Relaxed surfaces of PbMo6S8 (R-3)

Miller indices refer to the conventional cell with roughly a = 9.3 Å, c = 11.5 Å. A slab's termination, or an adsorbate's site, needn't be the most stable one. Unless it was free, the lattice is the bulk crystal's, which may come from another functional.

A (10-11) slab with O added as an adsorbate (24 Mo, 1 O, 4 Pb and 32 S atoms), relaxed in RPBE with the first 45 atoms held:
61
Lattice="9.4575 0 0 0 9.4879 0 0 0 27.9763" pbc="T T F"
Pb 9.011 9.396 6.471
S 6.312 0.651 6.867
S 1.559 5.348 6.881
S 9.439 2.369 7.631
S 4.689 7.104 7.622
Mo 8.805 4.696 7.66
Mo 4.08 9.422 7.677
S 3.526 2.341 7.847
S 8.227 7.069 7.825
S 1.868 8.86 8.546
S 6.628 4.072 8.576
Mo 1.554 3.816 8.815
Mo 6.242 8.544 8.833
Mo 5.612 1.7 8.998
Mo 0.89 6.408 8.985
Mo 8.588 3.111 9.798
Mo 3.859 7.854 9.798
Mo 3.183 0.99 9.938
Mo 7.912 5.734 9.938
S 7.592 0.676 10.174
S 2.863 5.42 10.174
S 1.205 2.446 10.953
S 5.933 7.19 10.953
S 4.729 2.432 11.09
S 0 7.176 11.09
Mo 5.405 0.123 11.17
Mo 0.676 4.867 11.17
S 7.799 4.219 11.88
S 3.07 8.963 11.88
Pb 0 0.03 12.738
Pb 4.729 4.774 12.738
S 6.387 0.586 13.596
S 1.658 5.33 13.596
Mo 8.781 4.682 14.306
Mo 4.052 9.426 14.306
S 0 2.373 14.387
S 4.729 7.117 14.387
S 3.524 2.359 14.523
S 8.253 7.103 14.523
S 6.595 4.129 15.302
S 1.866 8.873 15.302
Mo 1.546 3.815 15.538
Mo 6.275 8.559 15.538
Mo 5.598 1.694 15.679
Mo 0.87 6.438 15.679
Mo 8.585 3.138 16.496
Mo 3.834 7.882 16.489
Mo 3.193 1.008 16.658
S 2.921 5.469 16.746
Mo 7.978 5.729 16.656
S 7.569 0.743 16.885
S 1.154 2.427 17.612
S 5.951 7.189 17.649
Mo 5.393 0.104 17.81
S 4.771 2.449 17.864
S 0.112 7.031 17.909
Mo 1.063 4.799 18.231
S 8.116 4.269 18.601
S 3.181 8.948 18.593
Pb 4.53 4.959 19.079
O 2.183 4.745 19.612

A (10-11) slab (24 Mo, 4 Pb and 32 S atoms), relaxed in RPBE with the first 45 atoms held:
60
Lattice="9.4575 0 0 0 9.4879 0 0 0 27.9763" pbc="T T F"
Pb 9.011 9.396 6.471
S 6.312 0.651 6.867
S 1.559 5.348 6.881
S 9.439 2.369 7.631
S 4.689 7.104 7.622
Mo 8.805 4.696 7.66
Mo 4.08 9.422 7.677
S 3.526 2.341 7.847
S 8.227 7.069 7.825
S 1.868 8.86 8.546
S 6.628 4.072 8.576
Mo 1.554 3.816 8.815
Mo 6.242 8.544 8.833
Mo 5.612 1.7 8.998
Mo 0.89 6.408 8.985
Mo 8.588 3.111 9.798
Mo 3.859 7.854 9.798
Mo 3.183 0.99 9.938
Mo 7.912 5.734 9.938
S 7.592 0.676 10.174
S 2.863 5.42 10.174
S 1.205 2.446 10.953
S 5.933 7.19 10.953
S 4.729 2.432 11.09
S 0 7.176 11.09
Mo 5.405 0.123 11.17
Mo 0.676 4.867 11.17
S 7.799 4.219 11.88
S 3.07 8.963 11.88
Pb 0 0.03 12.738
Pb 4.729 4.774 12.738
S 6.387 0.586 13.596
S 1.658 5.33 13.596
Mo 8.781 4.682 14.306
Mo 4.052 9.426 14.306
S 0 2.373 14.387
S 4.729 7.117 14.387
S 3.524 2.359 14.523
S 8.253 7.103 14.523
S 6.595 4.129 15.302
S 1.866 8.873 15.302
Mo 1.546 3.815 15.538
Mo 6.275 8.559 15.538
Mo 5.598 1.694 15.679
Mo 0.87 6.438 15.679
Mo 8.573 3.104 16.478
Mo 3.838 7.883 16.491
Mo 7.943 5.748 16.644
Mo 3.175 0.989 16.661
S 7.558 0.732 16.899
S 2.858 5.433 16.929
S 1.202 2.461 17.627
S 5.954 7.221 17.649
Mo 5.38 0.109 17.815
S 4.749 2.439 17.845
Mo 0.647 4.868 17.8
S 0.037 7.186 17.853
S 7.874 4.15 18.61
S 3.17 8.947 18.594
Pb 5.192 4.894 19.022

A (10-11) slab with CO added as an adsorbate (1 C, 24 Mo, 1 O, 4 Pb and 32 S atoms), relaxed in RPBE with the first 45 atoms held:
62
Lattice="9.4575 0 0 0 9.4879 0 0 0 27.9763" pbc="T T F"
Pb 9.011 9.396 6.471
S 6.312 0.651 6.867
S 1.559 5.348 6.881
S 9.439 2.369 7.631
S 4.689 7.104 7.622
Mo 8.805 4.696 7.66
Mo 4.08 9.422 7.677
S 3.526 2.341 7.847
S 8.227 7.069 7.825
S 1.868 8.86 8.546
S 6.628 4.072 8.576
Mo 1.554 3.816 8.815
Mo 6.242 8.544 8.833
Mo 5.612 1.7 8.998
Mo 0.89 6.408 8.985
Mo 8.588 3.111 9.798
Mo 3.859 7.854 9.798
Mo 3.183 0.99 9.938
Mo 7.912 5.734 9.938
S 7.592 0.676 10.174
S 2.863 5.42 10.174
S 1.205 2.446 10.953
S 5.933 7.19 10.953
S 4.729 2.432 11.09
S 0 7.176 11.09
Mo 5.405 0.123 11.17
Mo 0.676 4.867 11.17
S 7.799 4.219 11.88
S 3.07 8.963 11.88
Pb 0 0.03 12.738
Pb 4.729 4.774 12.738
S 6.387 0.586 13.596
S 1.658 5.33 13.596
Mo 8.781 4.682 14.306
Mo 4.052 9.426 14.306
S 0 2.373 14.387
S 4.729 7.117 14.387
S 3.524 2.359 14.523
S 8.253 7.103 14.523
S 6.595 4.129 15.302
S 1.866 8.873 15.302
Mo 1.546 3.815 15.538
Mo 6.275 8.559 15.538
Mo 5.598 1.694 15.679
Mo 0.87 6.438 15.679
Mo 8.566 3.103 16.478
Mo 3.84 7.881 16.491
Mo 7.937 5.748 16.64
Mo 3.175 0.986 16.664
S 7.558 0.733 16.9
S 2.864 5.428 16.905
S 1.194 2.445 17.592
S 5.972 7.228 17.654
Mo 5.383 0.109 17.817
S 4.747 2.433 17.847
S 0.025 7.211 17.817
Mo 0.665 4.866 17.89
S 7.823 4.15 18.57
S 3.176 8.938 18.596
Pb 5.092 4.921 18.98
C 1.262 5.036 19.877
O 1.566 5.148 20.987
